Relaxed point defects in In4SeS3 (Pmn21)

Each is one defect in a periodic cell, named by the atoms that it adds and removes. Nearby atoms may have rearranged, and its site needn't be the most stable one. Unless it was free, the lattice is the bulk crystal's, which may come from another functional.

Ni in place of one In atom (In23NiS18Se6, atomic moments summing to 0.9 μB), loosely relaxed in r2SCAN+rVV10:
48
Lattice="-7.8691 0 -6.3939 0 -9.5983 -6.3939 -7.8691 -9.5983 6.3939" pbc="T T T"
S -9.815 -12.133 -10.318
S -7.935 -8.495 -10.349
In -7.804 -10.882 -9.673
Ni -6.255 -7.832 -9.149
S -5.922 -7.032 -7.167
S -13.853 -16.554 -7.127
S -11.699 -10.729 -7.095
S -3.832 -10.733 -7.079
S -9.837 -7.059 -7.063
Se -7.752 -1.231 -7.076
Se -7.777 -10.927 -7.049
In -9.895 -12.901 -6.593
In -5.673 -3.313 -6.621
In -7.876 -8.415 -6.428
In -3.945 -8.357 -6.425
S -13.717 -12.143 -3.905
S -9.791 -12.07 -3.888
S -5.809 -12.067 -3.883
S -7.892 -8.401 -3.927
Se -11.931 -8.294 -3.861
S -5.791 -2.557 -3.872
Se -12.052 -17.849 -3.836
Se -3.897 -8.236 -3.831
In -9.806 -6.291 -3.454
In -9.928 -15.821 -3.428
In -6.068 -6.276 -3.418
In -1.693 -6.195 -3.366
In -7.804 -10.769 -3.251
In -11.78 -10.789 -3.201
In -3.849 -10.745 -3.198
In -3.899 -1.138 -3.187
S -9.876 -16.605 -0.688
S -11.754 -10.722 -0.704
S -9.921 -7.052 -0.682
S -5.988 -7.047 -0.698
Se -7.778 -10.849 -0.643
In -5.656 -12.88 -0.274
In -1.958 -3.263 -0.302
In -9.89 -12.842 -0.244
In -5.614 -3.304 -0.188
In -7.896 -17.921 -0.072
In -11.932 -8.336 -0.072
In -3.984 -8.349 -0.075
In -7.957 -8.356 0.006
S -9.834 -12.064 2.484
S -8.033 -8.395 2.501
In -6.184 -6.253 2.911
In -7.816 -10.79 3.102

Ni in place of one In atom (In23NiS18Se6, charge +2, atomic moments summing to 2.3 μB), loosely relaxed in r2SCAN+rVV10:
48
Lattice="-7.8691 0 -6.3939 0 -9.5983 -6.3939 -7.8691 -9.5983 6.3939" pbc="T T T"
S -9.765 -12.162 -10.418
S -7.919 -8.298 -10.318
In -7.878 -10.725 -9.811
S -13.849 -16.389 -7.304
S -11.8 -10.989 -7.189
Se -7.722 -10.889 -7.221
S -3.906 -10.629 -7.247
S -9.901 -7.192 -7.046
S -6.014 -6.919 -6.97
In -9.786 -12.965 -6.829
In -4 -8.275 -6.492
In -7.877 -8.442 -6.369
S -5.738 -2.328 -4.204
S -5.826 -12.377 -4.061
S -9.892 -12.341 -3.952
Se -11.9 -17.635 -3.886
S -7.963 -8.676 -3.881
Se -11.873 -8.461 -3.888
Se -4.028 -8.428 -3.885
In -9.483 -16.232 -3.461
In -9.733 -6.358 -3.512
In -7.815 -11.104 -3.344
In -3.938 -10.967 -3.317
In -6.204 -6.464 -3.252
In -2.086 -6.308 -3.308
In -3.692 -1.002 -3.335
In -14.093 -15.705 -3.235
In -11.644 -10.896 -3.071
S -13.741 -12.25 -2.74
S -9.926 -16.419 -0.775
Se -0.284 -0.895 -0.767
Se -7.834 -11.253 -0.71
S -9.631 -7.019 -0.663
S -11.462 -10.39 -0.56
S -6.013 -7.332 -0.535
In -5.592 -3.3 -0.421
In -2.055 -3.319 -0.446
In -13.691 -11.441 -0.273
In -3.952 -8.623 -0.129
In -11.814 -7.932 -0.118
In -7.925 -17.621 0.007
In -7.974 -8.768 -0.024
In -10.112 -12.989 0.185
In -5.679 -12.997 0.448
S -8.014 -8.857 2.498
In -6.294 -6.787 2.648
S -9.564 -11.971 2.673
Ni -7.695 -10.9 3.281

Mn in place of one In atom (In23MnS18Se6, charge +4, atomic moments summing to 3.9 μB), relaxed in r2SCAN+rVV10:
48
Lattice="-7.8691 0 -6.3939 0 -9.5983 -6.3939 -7.8691 -9.5983 6.3939" pbc="T T T"
S -9.795 -12.337 -10.42
S -7.611 -8.644 -10.26
In -7.812 -11.095 -9.729
S -9.879 -7.242 -7.502
S -3.861 -10.725 -7.305
S -13.911 -16.496 -7.201
Se -7.637 -11.04 -7.151
S -11.734 -10.946 -7.025
S -5.985 -6.976 -6.973
In -9.78 -12.979 -6.574
In -7.878 -8.526 -6.551
In -4.085 -8.449 -6.449
S -2.135 -6.882 -5.987
S -5.743 -2.501 -4.389
S -7.968 -8.62 -4.057
Se -11.707 -8.303 -4.112
Se -11.813 -17.693 -3.827
S -5.947 -12.594 -3.815
S -9.831 -12.267 -3.806
Se -4.414 -8.855 -3.818
In -9.591 -6.257 -3.655
In -2.054 -7.818 -3.564
In -6.178 -6.253 -3.574
In -3.86 -1.077 -3.401
In -14.049 -15.782 -3.269
In -7.763 -10.971 -3.283
In -11.586 -10.704 -3.188
In -3.957 -11.35 -3.093
S -13.723 -12.021 -2.979
In -9.759 -15.652 -2.68
S -9.79 -6.808 -0.886
S -5.949 -6.951 -0.71
Se -7.748 -10.814 -0.646
S -11.507 -10.349 -0.649
Se -0.423 -0.797 -0.639
In -2.006 -3.448 -0.485
In -13.779 -11.277 -0.391
In -4.096 -8.499 -0.363
In -9.869 -12.847 -0.246
In -7.945 -8.277 -0.177
In -5.484 -3.45 -0.199
In -11.78 -7.894 -0.024
Mn -7.877 -17.632 0.184
In -5.787 -12.963 0.273
S -8.024 -8.256 2.381
S -9.762 -12.089 2.461
In -5.97 -6.81 2.997
In -7.943 -10.609 3.149

Mn in place of one In atom (In23MnS18Se6, charge +2, atomic moments summing to 3.9 μB), relaxed in r2SCAN+rVV10:
48
Lattice="-7.8691 0 -6.3939 0 -9.5983 -6.3939 -7.8691 -9.5983 6.3939" pbc="T T T"
S -9.79 -12.187 -10.473
S -7.649 -8.67 -10.192
In -7.731 -11.099 -9.628
S -9.891 -7.125 -7.439
S -3.895 -10.549 -7.183
S -14.029 -16.702 -7.099
S -11.681 -10.793 -7.09
S -6.051 -6.945 -7.062
Se -7.732 -11.026 -7.044
In -9.898 -12.964 -6.525
In -7.918 -8.482 -6.53
In -4.11 -8.235 -6.37
S -2.009 -6.929 -6.009
S -7.982 -8.542 -4.045
Se -11.837 -8.288 -4.017
Se -11.798 -17.691 -3.863
S -5.894 -12.348 -3.906
S -13.676 -12.058 -3.865
S -5.669 -2.587 -3.945
S -9.817 -12.243 -3.816
Se -4.44 -8.613 -3.759
In -14.024 -15.76 -3.488
In -2.028 -7.726 -3.506
In -9.737 -6.357 -3.526
In -6.359 -6.088 -3.5
In -7.816 -10.892 -3.292
In -3.857 -1.02 -3.332
In -11.693 -10.748 -3.203
In -3.941 -11.121 -3.145
In -9.588 -15.812 -2.729
S -9.959 -6.953 -0.818
Se -7.737 -10.772 -0.682
Se -15.531 -10.714 -0.672
S -11.697 -10.634 -0.697
S -6.055 -6.924 -0.743
In -13.439 -12.88 -0.367
In -1.931 -2.648 -0.397
In -5.451 -3.361 -0.252
In -5.739 -12.923 -0.157
In -9.841 -12.761 -0.18
In -4.135 -8.371 -0.227
In -8.024 -8.267 -0.066
In -11.944 -8.231 -0.108
Mn -7.908 -17.969 0.173
S -7.975 -8.333 2.439
S -9.772 -12.089 2.656
In -6.069 -6.295 2.992
In -7.769 -10.693 3.079

Mn in place of one In atom (In23MnS18Se6, atomic moments summing to 3.9 μB), relaxed in r2SCAN+rVV10:
48
Lattice="-7.8691 0 -6.3939 0 -9.5983 -6.3939 -7.8691 -9.5983 6.3939" pbc="T T T"
S -9.759 -12.103 -10.323
S -8.034 -8.456 -10.349
In -7.728 -10.773 -9.66
S -13.965 -16.785 -7.091
Se -7.759 -10.896 -7.057
S -11.664 -10.743 -7.105
S -3.913 -10.721 -7.102
S -6.043 -7.059 -7.128
S -9.918 -7.01 -7.078
In -9.846 -12.921 -6.6
In -5.552 -3.407 -6.615
In -4.013 -8.276 -6.467
In -7.988 -8.391 -6.42
Se -11.93 -17.929 -3.851
S -13.647 -12.159 -3.867
S -9.753 -12.162 -3.883
S -5.792 -12.174 -3.88
S -8.003 -8.471 -3.912
Se -11.943 -8.344 -3.862
Se -4.098 -8.314 -3.853
S -5.794 -2.573 -3.876
In -14.097 -15.955 -3.531
In -1.963 -6.344 -3.502
In -9.856 -6.334 -3.422
In -6.225 -6.301 -3.438
In -9.848 -15.903 -3.326
In -7.773 -10.84 -3.256
In -3.843 -1.217 -3.25
In -11.693 -10.822 -3.178
In -3.884 -10.795 -3.196
S -9.845 -16.7 -0.664
S -11.665 -10.786 -0.68
S -9.926 -7.102 -0.697
S -6.037 -7.078 -0.714
Se -7.721 -10.91 -0.645
Se -15.466 -10.807 -0.62
In -9.803 -12.945 -0.161
In -5.592 -12.941 -0.204
In -5.668 -3.382 -0.214
In -11.935 -8.391 -0.083
In -4.026 -8.354 -0.085
In -1.891 -2.674 -0.138
Mn -7.98 -17.987 0.029
In -7.975 -8.415 0.008
S -8.003 -8.458 2.499
S -9.735 -12.169 2.625
In -7.74 -10.814 3.143
In -6.19 -6.333 3.07

Mn in place of one In atom (In23MnS18Se6, charge -2, atomic moments summing to 3.9 μB), loosely relaxed in r2SCAN+rVV10:
48
Lattice="-7.8691 0 -6.3939 0 -9.5983 -6.3939 -7.8691 -9.5983 6.3939" pbc="T T T"
S -8.318 -8.655 -10.424
S -9.805 -12.245 -10.256
In -7.813 -10.92 -9.644
S -6.953 -5.966 -8.627
Se -7.734 -10.547 -7.077
S -11.632 -10.866 -7.044
S -3.74 -10.733 -6.985
In -7.261 -7.854 -6.798
S -9.717 -7.09 -6.809
In -9.555 -12.813 -6.651
In -5.76 -12.711 -6.692
S -14.16 -16.593 -6.575
In -5.76 -3.606 -6.41
In -4.486 -8.33 -6.309
Mn -14.249 -16.814 -4.099
Se -11.979 -17.98 -3.986
S -13.7 -12.292 -3.991
S -7.816 -8.23 -3.98
S -9.608 -12.121 -3.895
S -5.848 -12.032 -3.89
S -5.761 -2.569 -3.762
Se -3.882 -8.296 -3.707
Se -11.889 -8.587 -3.6
In -9.961 -15.955 -3.437
In -9.834 -6.403 -3.379
In -7.758 -10.563 -3.299
In -3.84 -10.79 -3.179
In -11.711 -11.139 -3.1
In -5.934 -6.38 -3.132
In -3.846 -1.172 -3.073
In -1.77 -5.898 -2.931
S -10.278 -16.699 -0.732
Se -15.512 -10.894 -0.683
Se -7.725 -10.709 -0.669
S -11.673 -11.297 -0.622
S -9.833 -7.004 -0.544
In -5.722 -12.869 -0.401
In -11.912 -8.593 -0.353
S -5.757 -7.056 -0.403
In -1.939 -3.295 -0.268
In -9.528 -13.012 -0.209
In -8.345 -18.054 -0.123
In -3.774 -8.503 0.146
In -7.842 -8.247 0.119
S -9.783 -12.052 2.477
S -7.925 -8.425 2.644
In -7.723 -10.87 3.107
In -6.032 -6.33 3.29

Mn in place of one In atom (In23MnS18Se6, charge -4, atomic moments summing to 3.9 μB), loosely relaxed in r2SCAN+rVV10:
48
Lattice="-7.8691 0 -6.3939 0 -9.5983 -6.3939 -7.8691 -9.5983 6.3939" pbc="T T T"
S -9.807 -12.28 -10.263
S -7.758 -7.952 -10.307
In -7.809 -10.602 -10.037
Se -7.736 -10.766 -7.275
S -10.018 -7.137 -7.156
S -11.815 -10.963 -7.144
S -3.854 -11.116 -7.017
S -5.968 -7.009 -6.948
In -9.79 -12.863 -6.812
In -3.969 -8.592 -6.829
In -5.883 -3.187 -6.74
In -8.005 -8.35 -6.482
In -12.732 -14.284 -5.796
S -9.823 -12.04 -4.052
Se -4.026 -8.553 -4.076
S -5.932 -12.204 -3.975
S -7.977 -8.441 -3.954
S -13.774 -12.08 -3.865
In -2.112 -6.292 -3.856
S -5.813 -2.67 -3.943
Se -11.944 -8.412 -3.845
In -5.983 -6.445 -3.494
Se -11.638 -18.065 -3.332
In -7.839 -10.817 -3.255
In -13.612 -16.023 -3.219
In -3.921 -10.97 -3.239
In -9.874 -6.403 -3.249
In -3.883 -1.432 -3.154
In -11.778 -10.894 -3.095
In -9.299 -15.306 -2.467
S -6.714 -15.495 -1.131
S -6.032 -7.34 -0.815
Se -7.687 -10.952 -0.672
S -10.064 -7.235 -0.656
S -11.672 -10.936 -0.623
Se -15.583 -10.386 -0.51
S -9.869 -16.725 -0.284
In -5.919 -3.401 -0.317
In -9.767 -12.846 -0.182
In -1.62 -3.236 -0.195
In -4.02 -8.591 -0.086
In -8.091 -8.486 0.013
Mn -7.547 -17.406 0.054
In -12.376 -8.379 0.174
S -9.643 -12.078 2.512
S -7.958 -8.275 2.485
In -6.082 -6.128 2.563
In -7.759 -10.607 3.283

Mn in place of one In atom (In23MnS18Se6, charge -3, atomic moments summing to 4.5 μB), relaxed in r2SCAN+rVV10:
48
Lattice="-7.8691 0 -6.3939 0 -9.5983 -6.3939 -7.8691 -9.5983 6.3939" pbc="T T T"
S -7.984 -8.362 -10.365
S -9.601 -12.129 -10.225
In -7.814 -10.607 -9.417
S -10.039 -7.022 -7.28
S -5.894 -7.01 -7.208
S -13.88 -16.808 -7.122
S -11.69 -10.893 -7.124
S -3.91 -10.892 -7.063
Se -7.806 -1.275 -7.056
Se -7.795 -10.461 -6.805
In -5.756 -3.268 -6.557
In -9.646 -12.857 -6.492
In -5.91 -12.893 -6.539
In -4.059 -8.484 -6.466
In -7.983 -7.872 -6.218
Se -11.835 -17.983 -3.863
S -5.711 -12.536 -3.859
S -13.749 -12.272 -3.872
Se -11.727 -8.556 -3.906
Se -4.209 -8.575 -3.865
S -8.018 -7.092 -3.89
S -5.929 -2.399 -3.861
S -9.802 -12.428 -3.827
In -2.129 -6.396 -3.719
In -13.984 -15.974 -3.59
In -7.722 -10.521 -3.588
In -9.687 -15.994 -3.272
In -3.875 -11.08 -3.255
In -11.707 -11.047 -3.263
In -5.675 -5.972 -3.25
In -10.336 -5.974 -3.218
In -3.877 -1.278 -3.17
Se -7.773 -10.966 -0.698
S -11.72 -10.846 -0.729
S -9.898 -16.853 -0.641
S -9.879 -7.108 -0.64
S -5.977 -7.141 -0.645
In -9.81 -12.921 -0.307
In -5.729 -12.934 -0.277
In -1.922 -3.295 -0.17
In -3.977 -8.493 -0.113
In -11.885 -8.446 -0.103
Mn -7.929 -18.029 0.008
In -7.933 -8.509 -0.01
S -9.825 -12.219 2.514
S -7.882 -8.526 2.495
In -5.95 -6.334 2.993
In -7.826 -10.892 3.132

Mn in place of one In atom (In23MnS18Se6, charge -1, atomic moments summing to 4.5 μB), loosely relaxed in r2SCAN+rVV10:
48
Lattice="-7.8691 0 -6.3939 0 -9.5983 -6.3939 -7.8691 -9.5983 6.3939" pbc="T T T"
S -9.725 -12.101 -10.27
S -7.988 -8.406 -10.327
In -7.747 -10.743 -9.663
S -11.687 -10.772 -7.097
S -3.811 -10.764 -7.083
S -9.949 -7.077 -7.11
S -6.026 -7.041 -7.108
S -13.961 -16.746 -7.03
Se -7.717 -10.858 -7.047
Se -7.715 -1.23 -6.99
In -9.792 -12.885 -6.668
In -5.657 -3.28 -6.64
In -4.03 -8.358 -6.496
In -7.976 -8.366 -6.423
S -13.655 -12.119 -3.892
S -9.742 -12.117 -3.918
S -5.779 -12.135 -3.9
S -8.016 -8.432 -3.911
Se -4.109 -8.323 -3.865
S -5.791 -2.523 -3.884
Se -11.899 -17.928 -3.834
Se -11.965 -8.334 -3.846
In -14.043 -15.924 -3.53
In -1.978 -6.346 -3.53
In -9.881 -6.316 -3.434
In -6.207 -6.291 -3.429
In -9.834 -15.909 -3.259
In -7.758 -10.808 -3.271
In -11.692 -10.817 -3.182
In -3.827 -10.802 -3.209
In -3.821 -1.222 -3.19
Se -7.744 -10.891 -0.663
S -11.661 -10.764 -0.687
S -9.935 -7.09 -0.705
S -6.045 -7.096 -0.704
S -9.862 -16.735 -0.627
In -5.609 -3.319 -0.255
In -9.84 -12.941 -0.216
In -5.631 -12.923 -0.218
In -1.888 -3.238 -0.236
In -11.944 -8.376 -0.063
In -4.052 -8.39 -0.064
In -7.996 -8.407 0.032
Mn -7.985 -17.995 0.056
S -9.727 -12.121 2.509
S -7.996 -8.445 2.516
In -6.204 -6.308 3.138
In -7.755 -10.808 3.221

Mn in place of one In atom (In23MnS18Se6, charge +1, atomic moments summing to 4.5 μB), loosely relaxed in r2SCAN+rVV10:
48
Lattice="-7.8691 0 -6.3939 0 -9.5983 -6.3939 -7.8691 -9.5983 6.3939" pbc="T T T"
S -9.877 -12.164 -10.251
S -8.182 -8.626 -10.219
In -7.838 -11.008 -9.566
S -6.01 -7.184 -7.603
S -11.725 -10.629 -7.116
S -9.958 -6.984 -7.106
Se -7.725 -1.294 -7.125
Se -7.766 -10.894 -6.981
S -3.787 -10.777 -7.04
In -9.956 -12.842 -6.609
In -7.989 -8.339 -6.556
In -4.025 -8.341 -6.609
In -5.678 -3.387 -6.633
In -5.622 -12.882 -6.509
S -13.85 -16.685 -6.235
S -13.705 -12.131 -3.984
S -7.929 -8.318 -4.049
Se -4.099 -8.212 -3.993
S -9.775 -12.044 -3.888
S -5.814 -2.579 -3.903
Se -11.548 -18.118 -3.791
S -5.841 -12.052 -3.834
Se -11.94 -8.259 -3.773
Mn -13.889 -17.206 -3.635
In -9.828 -6.247 -3.498
In -1.945 -6.212 -3.464
In -9.75 -15.774 -3.388
In -6.168 -6.185 -3.417
In -7.817 -10.666 -3.303
In -11.782 -10.792 -3.242
In -3.882 -10.677 -3.228
In -3.807 -1.418 -3.117
In -6.103 -15.789 -2.823
S -9.856 -16.597 -0.662
S -11.749 -10.837 -0.732
Se -7.781 -10.683 -0.684
S -9.95 -7.012 -0.691
S -5.996 -6.896 -0.693
In -9.73 -12.837 -0.371
In -5.711 -12.763 -0.369
In -1.92 -3.34 -0.188
In -11.766 -8.498 -0.014
In -4.072 -8.276 -0.009
In -8.061 -18.095 0.052
In -7.927 -8.209 0.055
S -9.714 -12.196 2.436
S -7.873 -8.332 2.56
In -7.797 -10.77 3.041

Mn in place of one In atom (In23MnS18Se6, charge +3, atomic moments summing to 4.5 μB), loosely relaxed in r2SCAN+rVV10:
48
Lattice="-7.8691 0 -6.3939 0 -9.5983 -6.3939 -7.8691 -9.5983 6.3939" pbc="T T T"
S -9.805 -12.312 -10.382
S -7.616 -8.629 -10.224
In -7.81 -11.076 -9.731
S -9.883 -7.228 -7.486
S -3.863 -10.723 -7.302
Se -7.651 -11.04 -7.151
S -13.899 -16.424 -7.126
S -11.725 -10.918 -7.033
S -5.977 -6.972 -6.993
In -9.802 -12.984 -6.577
In -7.871 -8.514 -6.573
In -4.065 -8.427 -6.469
S -2.104 -6.875 -6.013
S -5.74 -2.494 -4.376
S -7.993 -8.603 -4.08
Se -11.871 -8.28 -4.04
S -5.915 -12.445 -3.904
Se -11.758 -17.721 -3.805
S -9.851 -12.253 -3.816
Se -4.413 -8.767 -3.841
In -2.05 -7.765 -3.564
In -9.706 -6.36 -3.632
In -6.275 -6.238 -3.541
In -3.818 -1.105 -3.405
In -13.971 -15.796 -3.314
In -7.796 -10.949 -3.298
In -11.599 -10.667 -3.193
In -3.95 -11.244 -3.099
S -13.692 -12.09 -2.92
In -9.528 -15.908 -2.767
S -9.75 -6.877 -0.86
S -5.987 -7.059 -0.799
Se -7.758 -10.924 -0.671
S -11.509 -10.326 -0.641
Se -0.407 -0.805 -0.628
In -13.764 -11.28 -0.386
In -2.003 -3.427 -0.417
In -9.957 -12.891 -0.302
In -4.079 -8.478 -0.253
In -5.494 -3.437 -0.239
In -7.945 -8.391 -0.114
In -11.813 -7.862 -0.027
Mn -7.833 -17.623 0.191
In -5.721 -13.002 0.312
S -7.924 -8.427 2.383
S -9.782 -12.206 2.482
In -6.113 -6.271 2.863
In -7.947 -10.73 3.154

Mn in place of one In atom (In23MnS18Se6, charge +5, atomic moments summing to 3.3 μB), loosely relaxed in r2SCAN+rVV10:
48
Lattice="-7.8691 0 -6.3939 0 -9.5983 -6.3939 -7.8691 -9.5983 6.3939" pbc="T T T"
S -9.791 -12.461 -10.383
S -7.602 -8.698 -10.251
In -7.814 -11.161 -9.813
S -9.863 -7.32 -7.493
S -3.915 -10.752 -7.327
S -13.913 -16.478 -7.195
Se -7.568 -11.117 -7.187
S -11.858 -11.015 -7.045
S -5.976 -7.032 -6.974
In -7.865 -8.566 -6.538
In -9.785 -12.433 -6.425
In -4.055 -8.483 -6.444
S -2.141 -6.888 -5.941
S -5.715 -2.517 -4.424
S -7.968 -8.668 -4.057
Se -11.681 -8.302 -4.111
Se -11.8 -17.664 -3.835
S -5.984 -12.69 -3.761
S -9.827 -12.268 -3.839
Se -4.398 -8.926 -3.806
In -6.142 -6.262 -3.674
In -9.544 -6.246 -3.671
In -2.045 -7.869 -3.564
In -3.874 -1.048 -3.416
In -14.062 -15.818 -3.245
In -3.97 -11.428 -3.162
In -7.711 -10.981 -3.228
In -11.629 -10.698 -3.195
S -13.748 -12.011 -2.954
In -9.739 -15.661 -2.681
S -5.926 -6.962 -0.777
S -9.766 -6.625 -0.845
S -11.494 -10.276 -0.682
Se -0.423 -0.742 -0.651
Se -7.805 -10.768 -0.625
In -1.951 -3.425 -0.591
In -13.77 -11.219 -0.4
In -4.092 -8.508 -0.346
In -9.945 -12.807 -0.188
In -7.963 -8.205 -0.204
In -5.379 -3.639 -0.127
In -11.737 -7.808 -0.034
Mn -7.863 -17.596 0.207
In -5.997 -13.121 0.32
S -8.009 -8.22 2.357
S -9.768 -12.075 2.481
In -5.956 -6.794 3.001
In -7.953 -10.569 3.135
